Relaxed structures: Pm-3m ThTe(111) on P63/mmc WSe2(0001)

1 cell of ThTe(111) on 3 of WSe2(0001), with [1-10] along [1-100]; the film is strained by +4.9% and +4.9% in the plane and −2.9% along its normal. The learned potential PET-MAD placed the film on the substrate, for up to three pairs of terminations. DFT then relaxed up to 6 Å on each side of the interface, with the rest of the substrate held and the rest of the film rigid, and the same atoms of each slab alone.

The interface (24 Se, 6 Te, 6 Th and 12 W atoms), relaxed in r2SCAN+rVV10:
48
Lattice="0 5.7146 0 -4.949 -2.8573 0 0 0 50.4" pbc="T T F"
Se -4.942 0.946 6.656
Se -1.643 0.946 6.656
Se -3.293 3.803 6.656
W -4.945 -0.959 8.319
W -3.296 1.898 8.319
W -1.646 4.755 8.319
Se -4.945 0.945 9.98
Se -1.646 0.945 9.98
Se -3.295 3.802 9.98
Se -1.65 -0.952 13.296
Se -3.299 1.905 13.296
Se 0 1.905 13.296
W -3.299 -1.905 14.962
W -1.65 0.952 14.962
W 0 3.81 14.962
Se -1.65 -0.952 16.628
Se -3.299 1.905 16.628
Se 0 1.905 16.628
Se -3.299 -1.905 19.837
Se -1.65 0.952 19.837
Se 0 3.81 19.837
W -1.65 -0.952 21.504
W -3.299 1.905 21.504
W 0 1.905 21.504
Se -3.299 -1.905 23.17
Se -1.65 0.952 23.17
Se 0 3.81 23.17
Se -3.29 1.885 26.43
Se -0.001 1.902 26.436
Se -1.626 4.756 26.433
W -4.934 0.946 28.115
W -1.645 0.941 28.111
W -3.287 3.799 28.074
Se -4.911 -0.998 29.799
Se -1.682 -0.972 29.803
Se -3.274 1.942 29.805
Th -4.938 0.943 32.115
Te -1.645 0.939 33.035
Th -3.291 3.798 34.133
Te -4.938 0.946 35.251
Th -1.644 0.94 36.274
Te -3.292 3.794 37.389
Th -4.941 0.936 38.469
Te -1.643 0.939 39.542
Th -3.3 3.79 40.61
Te -4.941 0.937 41.676
Th -1.648 0.929 42.665
Te -3.289 3.793 43.771

The strained slab of Pm-3m ThTe(111) alone (6 Te and 6 Th atoms), relaxed in r2SCAN+rVV10:
12
Lattice="0 5.7146 0 -4.949 -2.8573 0 0 0 25.6" pbc="T T F"
Th -4.945 0.923 7.021
Te -1.653 0.917 7.58
Th -3.293 3.792 8.824
Te -4.945 0.94 10.03
Th -1.645 0.941 10.938
Te -3.295 3.802 12.1
Th -4.944 0.945 13.18
Te -1.646 0.947 14.253
Th -3.303 3.799 15.321
Te -4.944 0.945 16.387
Th -1.651 0.937 17.377
Te -3.292 3.801 18.482

The interface (24 Se, 6 Te, 6 Th and 12 W atoms), relaxed in r2SCAN+rVV10:
48
Lattice="0 5.7146 0 -4.949 -2.8573 0 0 0 51.2" pbc="T T F"
Se -4.942 0.946 6.846
Se -1.643 0.946 6.846
Se -3.293 3.803 6.846
W -4.945 -0.959 8.509
W -3.296 1.898 8.509
W -1.646 4.755 8.509
Se -4.945 0.945 10.17
Se -1.646 0.945 10.17
Se -3.295 3.802 10.17
Se -1.65 -0.952 13.486
Se -3.299 1.905 13.486
Se 0 1.905 13.486
W -3.299 -1.905 15.152
W -1.65 0.952 15.152
W 0 3.81 15.152
Se -1.65 -0.952 16.818
Se -3.299 1.905 16.818
Se 0 1.905 16.818
Se -3.299 -1.905 20.027
Se -1.65 0.952 20.027
Se 0 3.81 20.027
W -1.65 -0.952 21.694
W -3.299 1.905 21.694
W 0 1.905 21.694
Se -3.299 -1.905 23.36
Se -1.65 0.952 23.36
Se 0 3.81 23.36
Se -1.647 -0.94 26.562
Se -3.299 1.92 26.562
Se -0.002 1.915 26.562
W -3.298 -1.888 28.227
W -4.946 0.963 28.227
W -1.653 0.964 28.228
Se -1.638 -0.944 29.892
Se -3.302 1.93 29.894
Se -0.008 1.911 29.894
Te -3.252 0.022 33.163
Th -4.899 2.885 34.172
Te -1.6 2.881 35.254
Th -3.255 0.018 36.29
Te -4.899 2.881 37.369
Th -1.596 2.889 38.483
Te -3.245 0.032 39.563
Th -4.906 -2.824 40.713
Te -1.599 2.892 41.582
Th -3.251 0.038 42.771
Te -4.898 -2.827 44.071
Th -1.599 2.886 44.542

The strained slab of Pm-3m ThTe(111) alone (6 Te and 6 Th atoms), relaxed in r2SCAN+rVV10:
12
Lattice="0 5.7146 0 -4.949 -2.8573 0 0 0 25.6" pbc="T T F"
Te -3.238 0.032 7.048
Th -4.882 -2.816 8.137
Te -1.588 2.891 9.195
Th -3.242 0.024 10.212
Te -4.887 2.892 11.319
Th -1.585 2.899 12.413
Te -3.235 0.041 13.493
Th -4.895 -2.814 14.643
Te -1.589 2.902 15.512
Th -3.24 0.048 16.701
Te -4.888 -2.817 18.001
Th -1.589 2.896 18.472
